Relaxed surfaces of Ag2ZnGeS4 (I-42m)

Miller indices refer to the conventional cell with roughly a = 5.4 Å, c = 11.8 Å. A slab's termination, or an adsorbate's site, needn't be the most stable one. Unless it was free, the lattice is the bulk crystal's, which may come from another functional.

A (001) slab (6 Ag, 3 Ge, 12 S and 3 Zn atoms), relaxed in r2SCAN:
24
Lattice="5.3209 0 0 0 5.3209 0 0 0 32.572" pbc="T T F"
Ag 0 2.66 8.235
S 3.676 1.175 8.878
S 1.645 4.146 8.878
Zn 0 0 10.178
Ge 2.66 2.66 10.243
S 1.328 1.416 11.548
S 3.993 3.905 11.548
Ag 2.66 0 13.189
Ag 0 2.66 13.323
S 4.022 1.26 14.965
S 1.299 4.061 14.965
Ge 0 0 16.286
Zn 2.66 2.66 16.286
S 1.299 1.26 17.607
S 4.022 4.061 17.607
Ag 0 2.66 19.249
Ag 2.66 0 19.383
S 3.993 1.416 21.024
S 1.328 3.905 21.024
Ge 2.66 2.66 22.329
Zn 0 0 22.394
S 1.645 1.175 23.694
S 3.676 4.146 23.694
Ag 0 2.66 24.337

A (001) slab (6 Ag, 3 Ge, 12 S and 3 Zn atoms), relaxed in r2SCAN with the first 12 atoms held:
24
Lattice="5.3209 0 0 0 5.3209 0 0 0 30.8636" pbc="T T F"
Ag 2.66 0 11.549
Ag 0 2.66 11.549
S 4.042 1.279 13.257
S 1.279 4.042 13.257
Ge 0 0 14.578
Zn 2.66 2.66 14.578
S 1.279 1.279 15.898
S 4.042 4.042 15.898
Ag 2.66 0 17.606
Ag 0 2.66 17.606
S 3.94 1.381 19.315
S 1.381 3.94 19.315
S 3.925 1.396 7.268
S 1.396 3.925 7.268
Zn 0 0 8.497
Ge 2.66 2.66 8.542
S 1.371 1.371 9.93
S 3.949 3.949 9.93
Zn 0 0 20.634
Ge 2.66 2.66 20.621
S 1.379 1.379 21.993
S 3.942 3.942 21.993
Ag 2.66 0 23.648
Ag 0 2.66 23.648

A (101) slab (12 Ag, 6 Ge, 24 S and 6 Zn atoms), relaxed in r2SCAN with the first 18 atoms held:
48
Lattice="7.1307 0 0 -3.1603 9.8734 0 0 0 29.0151" pbc="T T F"
Zn 5.146 0.798 12.072
Zn 0 5.735 12.072
S 4.024 2.738 12.805
S -1.122 7.675 12.805
Ag 1.58 2.232 13.29
Ag 3.565 7.169 13.29
S 0.091 4.21 13.867
S 2.076 9.147 13.867
Ge 5.146 3.666 14.508
Ge 0 8.603 14.508
S 2.039 0.559 15.148
S 4.024 5.496 15.148
Ag 6.726 0.163 15.725
Ag 1.58 5.1 15.725
S 5.312 2.22 16.21
S 0.167 7.156 16.21
Zn 3.16 1.597 16.943
Zn -1.985 6.533 16.943
S 1.03 7.047 7.698
S 5.974 2.205 7.875
S 1.972 3.557 8.724
Ag -1.08 6.684 8.794
Ag 3.603 1.809 8.898
S 4.068 8.143 8.933
Zn 6.323 0.321 9
Ge 1.987 7.496 9.534
Ge 0.016 3.084 9.559
S 1.052 9.572 10.233
S -1.229 4.758 10.37
Ag 3.395 4.088 10.721
Ag -1.463 9.146 10.732
S 0.163 1.419 11.177
S 2.151 6.248 11.383
S 1.982 3.466 17.633
S 4.016 8.49 17.833
Ag -0.496 2.939 18.247
Ag 1.491 7.777 18.33
S 3.319 0.071 18.68
S 5.108 5.11 18.804
Ge 3.048 4.146 19.482
Ge -1.926 9.702 19.468
Zn 3.968 7.049 19.902
Ag 4.894 1.396 20.137
S 0.152 1.54 20.238
S 1.991 6.021 20.214
Ag -0.342 6.561 20.28
S 3.42 3.032 21.231
S -1.824 8.3 21.212

A (102) slab (12 Ag, 6 Ge, 24 S and 6 Zn atoms), relaxed in r2SCAN:
48
Lattice="5.3209 0 0 0 16.1249 0 0 0 24.7265" pbc="T T F"
S 4.194 1.898 6.7
S 4.293 9.994 6.951
S 4.049 6.375 7.506
S 3.715 14.304 7.486
Zn 4.957 0.119 7.761
Ge 5.015 8.228 7.917
Ag 4.953 12.174 7.854
Ag 0.112 3.434 7.951
Ag 2.87 2.269 8.788
Ag 2.856 10.487 9.018
S 1.402 0.163 9.295
S 1.41 8.359 9.259
Zn 2.704 6.326 9.42
Ge 2.619 14.407 9.403
S 1.4 12.531 9.564
S 1.406 4.436 9.651
S 3.952 14.556 11.212
S 3.975 2.773 11.317
S 4.104 6.442 11.309
Ag 5.298 0.618 11.357
Ge 0.001 4.552 11.407
Ag 5.318 8.671 11.376
S 3.892 10.746 11.452
Zn 5.313 12.635 11.461
Zn 2.653 2.773 13.265
S 1.232 4.662 13.275
Ge 2.661 10.857 13.32
Ag 2.657 6.738 13.35
S 1.443 8.966 13.418
S 1.314 12.636 13.41
Ag 2.638 14.791 13.37
S 1.291 0.853 13.515
S 4.066 10.972 15.076
S 4.06 2.877 15.162
Ge 5.279 1.001 15.323
Zn 0.044 9.082 15.307
S 4.062 15.245 15.432
S 4.071 7.05 15.467
Ag 0.196 4.922 15.709
Ag 0.209 13.139 15.939
Ge 2.354 7.18 16.81
Ag 2.772 11.975 16.775
Ag 2.293 3.234 16.873
Zn 2.297 15.29 16.966
S 1.055 1.104 17.241
S 1.389 9.034 17.221
S 1.632 5.414 17.776
S 1.534 13.511 18.026
